Relaxed point defects in KSbO2 (C2/c)

Each is one defect in a periodic cell, named by the atoms that it adds and removes. Nearby atoms may have rearranged, and its site needn't be the most stable one. Unless it was free, the lattice is the bulk crystal's, which may come from another functional.

One O vacancy (K12O23Sb12, charge +2), loosely relaxed in r2SCAN+rVV10:
47
Lattice="3.2025 -8.019 -4.5844 -3.2025 -8.019 4.5844 -8.5771 -4.0095 -4.6354" pbc="T T T"
Sb -6.081 -11.195 -8.084
Sb -7.539 -13.034 -5.913
O -6.075 -11.774 -5.901
K -3.719 -13.095 -5.797
K -7.699 -9.152 -5.802
K 0.031 -9.08 -5.77
Sb -3.865 -8.793 -5.788
O -5.418 -15.542 -5.644
O -1.394 -11.606 -5.593
O -5.402 -7.554 -5.616
O -7.755 -4.4 -3.759
O -3.922 -8.409 -3.64
K -9.285 -7.042 -3.588
Sb -5.5 -15.162 -3.488
Sb -1.479 -11.2 -3.451
K -5.326 -10.881 -3.472
Sb -5.477 -7.2 -3.47
K -1.526 -7.004 -3.435
O -7.048 -16.374 -3.328
O -3.049 -12.38 -3.314
O -6.987 -8.486 -3.34
O -3.039 -4.488 -3.282
O 0.943 -8.496 -3.218
O -9.406 -11.682 -1.617
O -5.552 -15.547 -1.35
O -1.611 -11.565 -1.304
O -5.562 -7.642 -1.336
O -1.543 -3.685 -1.31
Sb -3.128 -12.84 -1.173
K -3.241 -9.137 -1.168
Sb -7.125 -8.831 -1.192
Sb -3.112 -4.869 -1.158
K -7.021 -13.089 -1.135
K 0.717 -12.959 -1.077
O -4.671 -11.62 -0.992
O -0.761 -15.556 -0.949
O -0.297 -7.827 -0.423
O -7.213 -8.416 0.947
O -3.188 -12.504 0.973
O -3.187 -4.487 0.998
K -8.602 -10.957 1.093
K -4.939 -6.895 1.134
Sb -1.181 -6.931 1.15
Sb -4.713 -11.254 1.159
K -0.892 -10.952 1.158
O -2.622 -8.211 1.249
Sb -2.488 -8.827 3.356

One Sb vacancy (K12O24Sb11, charge -3), loosely relaxed in r2SCAN+rVV10:
47
Lattice="3.2025 -8.019 -4.5844 -3.2025 -8.019 4.5844 -8.5771 -4.0095 -4.6354" pbc="T T T"
O -6.336 -11.689 -6.045
K -7.603 -9.219 -5.852
K -3.967 -12.963 -5.826
O -1.398 -11.488 -5.705
K 0.207 -8.975 -5.668
Sb -3.885 -8.783 -5.671
O -5.406 -15.655 -5.623
O -5.376 -7.457 -5.609
O -7.065 -5.379 -3.91
O -3.949 -8.442 -3.651
Sb -5.492 -15.22 -3.5
O -7.849 -12.31 -3.483
K -5.476 -10.964 -3.535
Sb -1.524 -11.021 -3.458
Sb -5.479 -6.953 -3.492
K -1.437 -6.973 -3.44
O -7.041 -16.415 -3.336
O -3.059 -12.52 -3.292
O -6.906 -8.336 -3.315
O -2.973 -4.395 -3.332
O 0.07 -9.377 -3.035
O -9.539 -11.534 -1.37
O -5.553 -15.575 -1.319
O -1.605 -11.525 -1.327
O -1.566 -3.603 -1.3
Sb -3.115 -12.81 -1.247
K -3.13 -8.991 -1.234
Sb 0.787 -8.913 -1.151
Sb -7.02 -8.798 -1.21
O -5.596 -7.469 -1.214
Sb -3.157 -4.785 -1.169
K 0.632 -13.234 -1.077
K -7.069 -13.018 -1.14
O -4.612 -11.544 -1.023
O -0.644 -7.511 -0.984
O -0.641 -15.707 -0.892
O -3.138 -12.416 0.997
O -7.199 -8.491 0.997
O -3.278 -4.356 0.957
K -8.755 -10.951 1.074
K -0.794 -10.816 1.13
O -2.325 -8.303 1.123
Sb -0.799 -7.094 1.139
K -0.811 -2.912 1.15
Sb -4.646 -11.173 1.179
K -4.697 -6.938 1.203
Sb -2.396 -8.921 3.414

One Sb vacancy (K12O24Sb11, charge -2, atomic moments summing to 0.7 μB), loosely relaxed in r2SCAN+rVV10:
47
Lattice="3.2025 -8.019 -4.5844 -3.2025 -8.019 4.5844 -8.5771 -4.0095 -4.6354" pbc="T T T"
O -6.372 -11.767 -6.069
K -7.615 -9.303 -5.899
K -3.942 -12.9 -5.795
O -1.356 -11.399 -5.692
K 0.208 -8.927 -5.679
Sb -3.853 -8.767 -5.683
O -5.455 -15.707 -5.637
O -5.389 -7.482 -5.591
O -6.799 -5.493 -3.812
O -0.076 -12.332 -3.609
O -3.924 -8.331 -3.622
Sb -5.508 -15.2 -3.515
O -7.851 -12.316 -3.481
K -5.471 -11.006 -3.54
Sb -5.558 -7.062 -3.512
Sb -1.513 -10.963 -3.433
K -1.429 -6.945 -3.425
O -7.02 -16.451 -3.29
O -3.071 -12.525 -3.284
O -6.943 -8.454 -3.348
O -2.989 -4.423 -3.314
O 0.045 -9.417 -3.028
O -9.526 -11.519 -1.359
O -5.538 -15.55 -1.33
Sb -3.113 -12.8 -1.257
O -1.621 -11.487 -1.322
O -5.665 -7.387 -1.343
O -1.546 -3.614 -1.298
K -3.149 -9.006 -1.195
Sb -7.044 -8.802 -1.199
K 0.642 -13.173 -1.085
K -7.084 -13.03 -1.121
Sb 0.755 -8.973 -1.127
Sb -3.161 -4.746 -1.132
O -4.633 -11.553 -1.013
O -0.707 -7.592 -0.951
O -0.63 -15.634 -0.939
O -3.141 -12.4 1.005
O -7.158 -8.406 0.962
K -8.692 -10.947 1.073
K -0.807 -10.887 1.143
Sb -0.794 -7.106 1.126
K -4.725 -6.873 1.144
K -0.789 -2.866 1.124
Sb -4.67 -11.19 1.17
O -2.314 -8.383 1.213
Sb -2.415 -8.85 3.312

One interstitial O atom (K12O25Sb12, charge -2), loosely relaxed in r2SCAN+rVV10:
49
Lattice="3.2025 -8.019 -4.5844 -3.2025 -8.019 4.5844 -8.5771 -4.0095 -4.6354" pbc="T T T"
Sb -6.127 -11.238 -8.033
O -6.204 -11.654 -5.898
Sb -3.877 -8.876 -5.769
Sb -7.614 -13.042 -5.747
K -3.737 -13.042 -5.693
K 0.124 -8.989 -5.744
O -5.372 -15.626 -5.642
O -5.381 -7.569 -5.606
O -1.721 -10.865 -5.317
O -7.831 -12.613 -3.731
O -0.057 -12.134 -3.584
O -3.953 -8.471 -3.61
Sb -5.458 -15.229 -3.474
K -5.495 -10.969 -3.453
Sb -5.461 -7.19 -3.484
O -3.08 -4.505 -3.461
O -7.787 -4.434 -3.538
O -6.977 -16.47 -3.362
Sb -1.619 -10.949 -3.312
O -6.976 -8.459 -3.349
O 1 -8.544 -3.312
K -1.616 -6.951 -3.345
O -3.035 -12.367 -3.243
O -5.569 -15.624 -1.333
K -7.1 -13.069 -1.265
O -5.569 -7.606 -1.321
O -1.713 -3.735 -1.321
K 0.838 -13.14 -1.232
Sb -3.149 -12.884 -1.153
O -1.553 -11.779 -1.158
O -9.404 -11.548 -1.221
Sb -7.07 -8.87 -1.199
K 0.774 -5.12 -1.161
Sb -10.833 -12.836 -1.142
K -3.211 -9.022 -1.065
O -0.628 -7.9 -1.119
O -0.617 -15.621 -0.968
O -4.598 -11.545 -1.021
Sb -3.388 -4.772 -0.984
O -2.526 -6.444 -0.343
Sb -0.88 -7.212 0.826
O -3.275 -12.549 1.012
O -7.138 -8.46 0.955
K -0.774 -2.958 1.064
Sb -4.796 -11.29 1.161
K -8.585 -10.979 1.217
K -0.828 -11.001 1.181
K -4.698 -6.993 1.165
O -2.207 -8.582 1.364

One interstitial O atom (K12O25Sb12, charge -1, atomic moments summing to 0.7 μB), loosely relaxed in r2SCAN+rVV10:
49
Lattice="3.2025 -8.019 -4.5844 -3.2025 -8.019 4.5844 -8.5771 -4.0095 -4.6354" pbc="T T T"
Sb -6.152 -11.242 -8.029
O -6.211 -11.631 -5.882
K -7.741 -17.137 -5.819
Sb -3.873 -8.842 -5.751
Sb -7.584 -13.051 -5.717
K -3.775 -13.059 -5.715
K 0.114 -8.969 -5.721
O -5.375 -15.633 -5.606
O -5.411 -7.607 -5.607
O -1.538 -11.205 -5.46
O -7.824 -12.585 -3.672
O -0.045 -12.261 -3.579
O -3.965 -8.458 -3.607
O -7.787 -4.403 -3.568
Sb -5.446 -15.201 -3.454
Sb -5.481 -7.197 -3.46
K -9.33 -6.975 -3.53
K -5.501 -10.964 -3.433
O -6.975 -16.441 -3.324
O -3.057 -12.377 -3.262
Sb -1.585 -11.048 -3.336
O 0.999 -8.574 -3.271
O -6.99 -8.469 -3.316
K -1.586 -6.979 -3.294
O -3.097 -4.473 -3.268
O -5.561 -15.593 -1.299
O -9.43 -11.547 -1.316
O -5.571 -7.584 -1.32
O -1.665 -3.579 -1.306
K -7.111 -13.078 -1.177
Sb -3.147 -12.883 -1.151
Sb -10.883 -12.822 -1.166
O -1.617 -11.646 -1.227
Sb -7.061 -8.861 -1.163
K -3.203 -9.033 -1.112
O -0.658 -8.012 -1.073
K 0.757 -5.116 -1.141
Sb -3.292 -4.679 -1.069
O -0.657 -15.604 -0.971
O -4.69 -11.66 -0.995
O -2.503 -6.402 -0.633
Sb -0.854 -7.266 0.868
O -3.257 -12.503 1.008
O -7.127 -8.437 0.983
K -8.656 -10.922 1.142
K -4.623 -6.949 1.11
Sb -4.771 -11.244 1.151
K -0.83 -10.986 1.173
O -2.28 -8.556 1.33

One interstitial K atom (K13O24Sb12, charge +1), loosely relaxed in r2SCAN+rVV10:
49
Lattice="3.2025 -8.019 -4.5844 -3.2025 -8.019 4.5844 -8.5771 -4.0095 -4.6354" pbc="T T T"
O -6.246 -11.52 -5.97
Sb -7.729 -12.804 -5.777
K -3.913 -13.077 -5.737
K -0.065 -9.095 -5.659
K -7.792 -9.019 -5.749
Sb -3.839 -8.787 -5.659
O -5.462 -15.709 -5.628
O -1.494 -11.536 -5.645
O -5.35 -7.528 -5.507
O -7.64 -12.479 -3.606
O -7.893 -4.484 -3.609
Sb -5.55 -15.273 -3.514
K -9.29 -15.054 -3.457
Sb -1.41 -11.406 -3.504
K -5.393 -10.906 -3.497
O -3.864 -8.309 -3.488
Sb 2.399 -7.205 -3.485
Sb -5.443 -7.118 -3.391
K -1.433 -6.899 -3.442
O -3.051 -12.469 -3.272
Sb -9.163 -11.309 -3.264
O -6.948 -8.389 -3.291
O 0.854 -8.421 -3.292
O -7.055 -16.508 -3.249
K -2.198 -14.989 -3.045
Sb -3.103 -4.554 -1.552
K -2.7 -9.487 -1.443
O -1.64 -3.258 -1.405
O -5.538 -15.557 -1.308
O -1.468 -11.815 -1.293
K 0.818 -13.208 -1.176
O -9.344 -11.781 -1.223
Sb -7.082 -8.875 -1.188
O -5.619 -7.537 -1.204
K -6.921 -13.092 -1.132
Sb -10.93 -12.985 -1.132
Sb -3.155 -12.792 -1.043
O -4.526 -11.377 -1.041
O -0.677 -7.557 -0.912
K -3.286 -7.165 -0.168
O -3.216 -4.726 0.799
O -3.241 -12.266 1.017
Sb -4.62 -10.832 1.038
O -7.291 -8.581 0.974
O -6.291 -11.89 1.097
K -8.817 -10.894 1.139
K -0.859 -2.98 1.153
O -2.034 -8.665 1.369
O -3.851 -7.678 3.524

One interstitial Sb atom (K12O24Sb13, charge +3), loosely relaxed in r2SCAN+rVV10:
49
Lattice="3.2025 -8.019 -4.5844 -3.2025 -8.019 4.5844 -8.5771 -4.0095 -4.6354" pbc="T T T"
Sb -6.068 -10.803 -8.187
O -4.793 -12.374 -8.108
O -6.347 -11.208 -6.103
Sb -3.942 -8.946 -5.774
K -3.949 -13.067 -5.659
O -5.502 -7.708 -5.696
K 0.114 -8.906 -5.633
O -5.313 -15.594 -5.521
O -1.543 -11.587 -5.473
K -7.779 -15.156 -5.153
O -7.883 -12.705 -3.973
O -4.062 -8.457 -3.684
Sb -5.593 -7.229 -3.551
Sb -1.545 -11.058 -3.526
K -5.623 -11.015 -3.482
O 0.684 -7.544 -3.511
K -1.859 -6.792 -3.484
O -0.027 -12.273 -3.377
K -9.35 -7.024 -3.404
O -6.802 -16.607 -3.317
Sb -5.308 -15.296 -3.271
O -7.063 -8.521 -3.27
O -3.146 -4.431 -3.172
O -3.01 -12.328 -3.099
Sb 0.721 -8.447 -1.682
O -9.454 -12.052 -1.408
K -10.494 -9.659 -1.447
O -5.563 -7.498 -1.374
K -3.342 -9.05 -1.326
O -5.558 -15.747 -1.244
K -7.101 -13.225 -1.245
O -1.802 -3.334 -1.224
Sb -3.212 -12.78 -1.136
Sb -7.008 -8.817 -1.124
O -0.902 -7.5 -1.111
Sb -3.141 -4.752 -1.055
K 0.555 -5.092 -0.958
Sb -11.058 -13.01 -0.863
O -4.778 -11.654 -0.864
O -1.806 -11.367 -0.822
O -6.981 -8.466 1.044
Sb -0.882 -7.625 0.999
K -8.665 -11.054 1.142
O -2.276 -9.105 1.057
K -4.7 -6.924 1.113
Sb -5.029 -11.009 1.196
Sb -1.596 -11.006 1.205
O -3.275 -12.034 1.316
O -3.791 -7.555 3.532

One interstitial Sb atom (K12O24Sb13, charge +2, atomic moments summing to 0.6 μB), loosely relaxed in r2SCAN+rVV10:
49
Lattice="3.2025 -8.019 -4.5844 -3.2025 -8.019 4.5844 -8.5771 -4.0095 -4.6354" pbc="T T T"
O -4.592 -12.183 -8.047
Sb -6.168 -10.931 -8.042
O -6.287 -11.429 -5.971
K -7.444 -17.278 -5.898
O -5.309 -7.718 -5.893
Sb -3.788 -8.983 -5.796
K 0.308 -9.028 -5.812
O -5.303 -15.568 -5.577
K -3.915 -13.031 -5.635
O -1.484 -11.643 -5.549
K -8.331 -15.138 -3.983
O -7.857 -12.498 -3.773
O -4.025 -8.403 -3.754
Sb -5.55 -7.154 -3.705
Sb -1.506 -11.007 -3.64
K -5.541 -10.935 -3.464
K -1.589 -7.046 -3.523
O -6.595 -16.774 -3.354
Sb -5.238 -15.327 -3.376
O -0.066 -12.302 -3.426
O -7.039 -8.418 -3.41
O 0.926 -8.224 -3.393
O -3.337 -4.903 -3.158
O -3.007 -12.144 -3.12
O -5.547 -7.331 -1.529
O -9.401 -11.699 -1.411
K -3.259 -8.792 -1.391
O -1.803 -3.59 -1.381
O -5.378 -15.825 -1.319
K -7.182 -13.289 -1.325
Sb -6.943 -8.716 -1.252
Sb 0.816 -8.725 -1.344
Sb -3.199 -12.781 -1.121
O -0.725 -7.522 -1.084
K 0.725 -5.096 -1.144
O -4.965 -11.93 -1.043
Sb -3.17 -4.948 -1.044
O -0.569 -15.441 -0.929
Sb -10.915 -12.762 -0.802
O -2.142 -11.119 -0.62
O -6.824 -8.36 0.905
O -3.618 -12.654 1.023
Sb -5.258 -11.454 1.009
O -2.358 -8.552 1.049
Sb -0.809 -7.293 1.032
K -8.547 -11.044 1.102
K -4.641 -6.858 1.2
K -0.838 -2.975 1.154
Sb -2.579 -10.601 1.32

O in place of one K atom (K11O25Sb12, charge +1), loosely relaxed in r2SCAN+rVV10:
48
Lattice="3.2025 -8.019 -4.5844 -3.2025 -8.019 4.5844 -8.5771 -4.0095 -4.6354" pbc="T T T"
Sb -6.153 -11.362 -8.072
O -6.089 -11.817 -6.013
K -7.537 -8.994 -6.008
K -3.885 -13.343 -5.855
Sb -3.745 -8.987 -5.758
Sb -7.744 -12.904 -5.711
K 0.009 -9.019 -5.723
O -5.252 -7.75 -5.605
O -7.903 -4.689 -4.016
O -7.721 -12.282 -3.678
Sb -1.526 -11.312 -3.617
Sb -9.217 -11.011 -3.607
O -3.833 -8.593 -3.575
Sb -5.505 -15.348 -3.521
Sb -5.38 -7.367 -3.491
K -1.565 -7.075 -3.473
K -5.342 -11.037 -3.433
O -6.922 -8.618 -3.374
O -2.926 -4.638 -3.373
O -6.836 -16.775 -3.312
O 0.863 -8.505 -3.296
O -3.057 -12.625 -3.202
O -5.493 -15.669 -1.355
O -9.343 -11.604 -1.415
O -1.51 -11.498 -1.44
O -5.494 -7.772 -1.368
K -7.142 -13.309 -1.28
O -1.873 -3.5 -1.343
Sb -2.925 -12.792 -1.188
Sb -7.054 -8.965 -1.206
Sb -3.122 -5.009 -1.212
O -0.859 -15.533 -1.12
K 0.734 -12.879 -1.077
K -2.963 -9.162 -1.059
O -8.574 -7.701 -1.099
O -4.802 -3.972 -1.068
O -0.593 -7.497 -1.015
O -4.362 -11.56 -0.706
O -7.102 -8.453 0.921
O -3.221 -4.546 0.921
K -4.821 -6.963 0.985
K -0.738 -3.088 0.997
K -8.645 -11.139 1.088
Sb -5.042 -10.996 1.204
O -2.335 -8.096 1.236
O -2.945 -10.95 1.546
O -2.704 -10.466 2.926
Sb -2.446 -8.509 3.172

O in place of one K atom (K11O25Sb12, charge -1), loosely relaxed in r2SCAN+rVV10:
48
Lattice="3.2025 -8.019 -4.5844 -3.2025 -8.019 4.5844 -8.5771 -4.0095 -4.6354" pbc="T T T"
O -6.179 -11.703 -5.97
K -7.546 -8.756 -6.022
K -3.836 -13.153 -5.918
K 0.219 -9.2 -5.789
Sb -3.712 -8.962 -5.755
Sb -7.754 -12.896 -5.737
O -5.307 -15.621 -5.647
O -5.154 -7.654 -5.623
O -7.78 -4.23 -3.799
O -7.777 -12.292 -3.696
O -3.827 -8.531 -3.575
Sb -5.376 -15.312 -3.458
O -3.103 -12.462 -3.469
Sb -1.56 -11.238 -3.548
K -5.408 -10.951 -3.533
Sb -5.347 -7.262 -3.529
K -1.49 -7.062 -3.467
O -6.886 -8.507 -3.381
Sb 2.358 -7.148 -3.394
O -3.091 -4.575 -3.379
O -6.789 -16.67 -3.305
O 0.933 -8.504 -3.303
O -1.729 -11.603 -1.424
O -9.312 -11.431 -1.426
O -5.47 -7.655 -1.361
O -1.629 -3.8 -1.387
O -5.361 -15.769 -1.328
K -7.126 -13.206 -1.313
Sb -3.195 -12.918 -1.286
Sb -7.004 -8.879 -1.239
Sb -3.185 -4.967 -1.226
O 0.692 -2.244 -1.197
O -4.731 -11.699 -1.099
O -4.656 -3.658 -1.108
O -0.813 -15.435 -1.023
K 0.655 -12.746 -1.029
K -3.067 -9.188 -1.044
O -0.718 -7.635 -1.023
O -3.313 -12.716 0.837
O -7.022 -8.481 0.924
O -3.243 -4.49 0.928
K -8.522 -10.972 1.046
Sb -0.714 -7.023 1.016
K -0.694 -2.998 0.975
Sb -4.73 -11.377 1.087
K -4.783 -6.899 1.064
O -2.358 -8.126 1.334
Sb -2.378 -8.436 3.353

O in place of one K atom (K11O25Sb12, charge -3), loosely relaxed in r2SCAN+rVV10:
48
Lattice="3.2025 -8.019 -4.5844 -3.2025 -8.019 4.5844 -8.5771 -4.0095 -4.6354" pbc="T T T"
O -6.202 -11.497 -6.019
K -3.821 -13.15 -5.815
Sb -7.695 -12.76 -5.807
K 0.151 -9.276 -5.79
Sb -3.725 -8.969 -5.777
O -5.223 -7.696 -5.687
O -5.205 -15.569 -5.598
K -9.103 -15.334 -3.772
O -7.743 -12.351 -3.691
Sb 2.54 -7.357 -3.676
K -5.388 -10.945 -3.557
O -3.865 -8.535 -3.611
O -7.741 -4.54 -3.577
Sb -5.373 -15.283 -3.482
O -3.048 -12.482 -3.463
Sb -1.509 -11.256 -3.487
Sb -9.158 -10.945 -3.451
Sb -5.355 -7.235 -3.52
K -1.487 -7.128 -3.472
O -6.883 -8.472 -3.362
O 0.975 -8.548 -3.355
O -6.791 -16.639 -3.327
O -3.085 -4.785 -3.26
O -9.187 -11.395 -1.493
O -1.762 -11.615 -1.38
O -5.409 -15.74 -1.322
Sb -3.213 -12.961 -1.284
O -5.415 -7.611 -1.347
K 0.889 -4.976 -1.346
O -1.602 -3.816 -1.318
K -7.037 -13.129 -1.221
O -4.694 -11.711 -1.18
Sb -6.936 -8.86 -1.164
Sb -3.171 -5.008 -1.213
O -0.625 -7.521 -1.08
O -4.61 -3.646 -1.081
K -3.033 -9.154 -1.001
O -3.417 -12.847 0.795
K -8.637 -11.066 1.002
O -6.992 -8.424 0.972
O -3.219 -4.482 1.005
Sb -4.679 -11.332 1.183
O -2.205 -8.026 1.226
K -4.61 -6.916 1.218
K -0.843 -3.103 1.19
O -2.908 -10.481 1.809
Sb -2.151 -9.011 3.057
O -3.867 -8.08 3.493

O in place of one K atom (K11O25Sb12, charge -2, atomic moments summing to 0.7 μB), loosely relaxed in r2SCAN+rVV10:
48
Lattice="3.2025 -8.019 -4.5844 -3.2025 -8.019 4.5844 -8.5771 -4.0095 -4.6354" pbc="T T T"
O -6.161 -11.645 -6.043
K -3.821 -13.149 -5.88
K -7.65 -9.034 -5.903
Sb -7.717 -12.843 -5.824
K 0.138 -9.257 -5.798
Sb -3.716 -8.942 -5.78
O -5.212 -7.664 -5.661
O -5.206 -15.558 -5.622
K -9.172 -15.339 -3.72
O -7.753 -12.403 -3.716
O -7.771 -4.585 -3.748
K -5.393 -10.967 -3.566
O -3.833 -8.522 -3.617
Sb 2.491 -7.337 -3.624
Sb -5.362 -15.284 -3.498
O -3.071 -12.47 -3.476
Sb -1.521 -11.257 -3.534
Sb -9.205 -11.046 -3.524
Sb -5.336 -7.243 -3.516
K -1.45 -7.04 -3.488
O -6.877 -8.469 -3.372
O 0.932 -8.528 -3.362
O -6.809 -16.608 -3.329
O -2.998 -4.604 -3.319
O -9.223 -11.521 -1.495
Sb -10.792 -12.873 -1.442
O -1.734 -11.571 -1.424
O -5.421 -7.647 -1.356
O -5.391 -15.728 -1.328
Sb -3.193 -12.903 -1.294
Sb -3.211 -5 -1.26
O -1.612 -3.859 -1.29
K -6.98 -13.139 -1.236
Sb -6.96 -8.868 -1.205
O -4.675 -11.662 -1.14
K -3.07 -9.144 -1.087
O -0.624 -7.547 -1.063
O -4.646 -3.645 -1.142
O -3.261 -12.724 0.831
O -7.016 -8.476 0.943
O -3.27 -4.54 0.914
K -8.615 -11.004 0.984
O -2.252 -8.138 1.232
K -4.663 -6.926 1.165
K -0.877 -3.173 1.177
Sb -4.588 -11.313 1.271
O -2.749 -10.563 2.368
O -3.927 -7.926 3.493

O in place of one Sb atom (K12O25Sb11, charge +1), loosely relaxed in r2SCAN+rVV10:
48
Lattice="3.2025 -8.019 -4.5844 -3.2025 -8.019 4.5844 -8.5771 -4.0095 -4.6354" pbc="T T T"
O -6.346 -11.762 -7.333
K -3.855 -13.046 -5.911
K -7.705 -9.19 -5.869
O -6.397 -11.723 -5.842
Sb -3.815 -8.884 -5.731
K 0.165 -8.934 -5.662
O -5.372 -15.525 -5.587
O -1.428 -11.56 -5.602
O -5.4 -7.709 -5.615
O -7.327 -5.649 -4.589
O -7.836 -12.32 -3.618
O -3.931 -8.496 -3.625
Sb -1.521 -11.147 -3.476
Sb -5.479 -7.221 -3.528
K -9.344 -7.006 -3.517
Sb -5.47 -15.182 -3.42
O -3.069 -12.362 -3.366
K -5.429 -10.932 -3.435
K -1.544 -6.938 -3.421
O -6.976 -16.457 -3.288
O -6.981 -8.515 -3.318
O -3.065 -4.415 -3.289
O 1.038 -8.53 -3.024
O -9.47 -11.225 -1.395
O -5.538 -15.6 -1.284
O -1.666 -11.519 -1.32
O -5.568 -7.558 -1.332
O -1.56 -3.585 -1.327
Sb -3.154 -12.826 -1.2
Sb -7.078 -8.797 -1.158
Sb -3.115 -4.801 -1.152
O -0.79 -15.368 -1.073
K -7.125 -13.089 -1.128
K 0.705 -12.925 -1.078
K -3.272 -9.107 -1.144
O -4.705 -11.619 -1.01
O -0.86 -7.832 -0.966
Sb 0.656 -9.073 -0.94
O -3.224 -12.493 0.951
O -7.135 -8.382 1.018
Sb -0.84 -7.127 1.034
O -3.206 -4.394 0.987
Sb -4.729 -11.215 1.129
K -8.538 -10.842 1.128
K -4.846 -6.828 1.061
K -0.908 -11.084 1.246
O -2.195 -8.618 1.426
Sb -2.44 -8.363 3.385

O in place of one Sb atom (K12O25Sb11, charge -1), loosely relaxed in r2SCAN+rVV10:
48
Lattice="3.2025 -8.019 -4.5844 -3.2025 -8.019 4.5844 -8.5771 -4.0095 -4.6354" pbc="T T T"
O -5.758 -12.638 -8.113
K -4.068 -12.835 -5.933
Sb -7.518 -12.717 -5.776
K 0.111 -8.908 -5.706
Sb -3.849 -8.814 -5.738
O -5.488 -15.656 -5.582
O -1.46 -11.418 -5.631
O -6.267 -11.302 -5.601
O -5.465 -7.637 -5.485
O -3.867 -8.289 -3.584
Sb -5.528 -15.146 -3.471
Sb -1.535 -11.13 -3.485
K -1.377 -6.884 -3.458
O -7.965 -12.496 -3.44
O -3.117 -12.309 -3.359
Sb -5.594 -7.422 -3.442
O -5.782 -5.583 -3.419
K -5.573 -10.997 -3.263
O -7.15 -8.556 -3.314
O 1.329 -8.553 -3.319
O -3.074 -4.255 -3.339
O -7.074 -16.377 -3.246
O -0.949 -15.318 -1.373
O -5.617 -7.729 -1.419
O -5.576 -15.532 -1.311
O -9.788 -11.483 -1.267
O -1.637 -11.546 -1.329
Sb -3.246 -4.764 -1.28
O -1.608 -3.661 -1.322
Sb -3.177 -12.769 -1.19
K -3.055 -9.067 -1.197
K 0.789 -5.194 -1.228
K 0.567 -13.141 -1.055
Sb -7.205 -8.905 -1.101
K -7.317 -13.104 -0.988
O -0.646 -7.664 -1.05
O -4.638 -11.453 -0.947
K -4.849 -6.785 0.885
O -3.306 -4.439 0.922
O -3.199 -12.416 0.968
O -7.206 -8.406 0.971
K -8.792 -10.973 1.109
Sb -4.681 -11.111 1.18
K -0.867 -10.834 1.191
O -2.382 -8.509 1.217
Sb -0.888 -7.244 1.168
K -0.933 -3.143 1.156
Sb -2.838 -8.652 3.422

O in place of one Sb atom (K12O25Sb11, charge -3), loosely relaxed in r2SCAN+rVV10:
48
Lattice="3.2025 -8.019 -4.5844 -3.2025 -8.019 4.5844 -8.5771 -4.0095 -4.6354" pbc="T T T"
K -3.967 -12.996 -5.815
O -6.094 -11.364 -5.809
K -7.57 -9.032 -5.816
Sb -7.544 -12.611 -5.71
O -1.494 -11.667 -5.681
K 0.25 -8.889 -5.707
Sb -3.838 -8.731 -5.665
O -5.395 -15.633 -5.643
O -5.324 -7.399 -5.616
O -7.117 -5.346 -3.894
K -9.281 -14.782 -3.571
O -3.925 -8.369 -3.636
Sb -5.468 -15.192 -3.508
O -7.725 -12.212 -3.515
Sb -1.649 -11.273 -3.514
Sb -9.31 -11.048 -3.461
Sb -5.447 -6.918 -3.472
K -5.336 -10.823 -3.395
K -1.408 -6.912 -3.426
O -7.012 -16.393 -3.343
O -0.513 -9.415 -3.272
O -6.891 -8.283 -3.318
O -2.98 -4.297 -3.343
O -3.064 -12.754 -3.242
O 0.795 -8.515 -3.165
O -9.433 -11.597 -1.375
O -5.523 -15.496 -1.335
O -1.561 -11.685 -1.326
K -2.872 -9.014 -1.325
O -1.615 -3.508 -1.302
Sb -10.913 -12.951 -1.222
K -7.006 -12.995 -1.156
Sb -7.002 -8.761 -1.226
O -5.561 -7.443 -1.243
Sb -3.113 -4.81 -1.225
K 0.696 -13.259 -1.084
Sb -3.096 -12.897 -1.126
O -4.543 -11.554 -0.994
O -0.495 -7.322 -0.955
O -3.277 -4.453 0.92
O -3.118 -12.357 1.039
O -7.179 -8.466 0.975
K -8.778 -10.949 1.095
O -2.177 -8.328 1.058
Sb -4.625 -11.099 1.164
K -4.604 -7.022 1.153
K -0.892 -2.841 1.175
O -3.743 -7.654 3.589

O in place of one Sb atom (K12O25Sb11, charge -2, atomic moments summing to 0.7 μB), loosely relaxed in r2SCAN+rVV10:
48
Lattice="3.2025 -8.019 -4.5844 -3.2025 -8.019 4.5844 -8.5771 -4.0095 -4.6354" pbc="T T T"
K -7.581 -9.107 -5.871
K -3.952 -12.954 -5.784
O -6.114 -11.402 -5.811
Sb -7.561 -12.648 -5.707
O -1.49 -11.643 -5.665
K 0.249 -8.858 -5.7
Sb -3.813 -8.713 -5.676
O -5.441 -15.675 -5.648
O -5.344 -7.418 -5.6
O -6.845 -5.476 -3.823
K -9.266 -14.836 -3.583
O -3.918 -8.272 -3.612
Sb -5.48 -15.174 -3.513
O -7.724 -12.226 -3.497
Sb -1.653 -11.254 -3.499
Sb -9.285 -11.051 -3.458
Sb -5.55 -7.011 -3.514
K -5.335 -10.846 -3.402
K -1.409 -6.887 -3.415
O -6.996 -16.421 -3.296
O -0.543 -9.399 -3.273
O -6.935 -8.398 -3.349
O -2.997 -4.316 -3.329
O -3.06 -12.75 -3.235
O 0.78 -8.51 -3.146
O -9.421 -11.583 -1.35
O -5.643 -7.348 -1.357
O -5.516 -15.472 -1.342
O -1.573 -11.66 -1.329
K -2.85 -9.009 -1.297
O -1.61 -3.492 -1.307
Sb -7.027 -8.761 -1.215
Sb -3.107 -4.785 -1.194
K 0.698 -13.223 -1.085
K -7.016 -13.002 -1.137
Sb -3.097 -12.889 -1.123
O -4.563 -11.561 -0.993
O -0.545 -7.383 -0.917
O -3.264 -4.417 0.934
O -3.122 -12.329 1.035
O -7.147 -8.396 0.953
Sb -4.654 -11.103 1.148
K -8.712 -10.933 1.104
K -4.635 -6.98 1.101
K -0.875 -2.817 1.148
O -2.161 -8.388 1.165
Sb -2.331 -8.897 3.284
O -3.725 -7.629 3.556
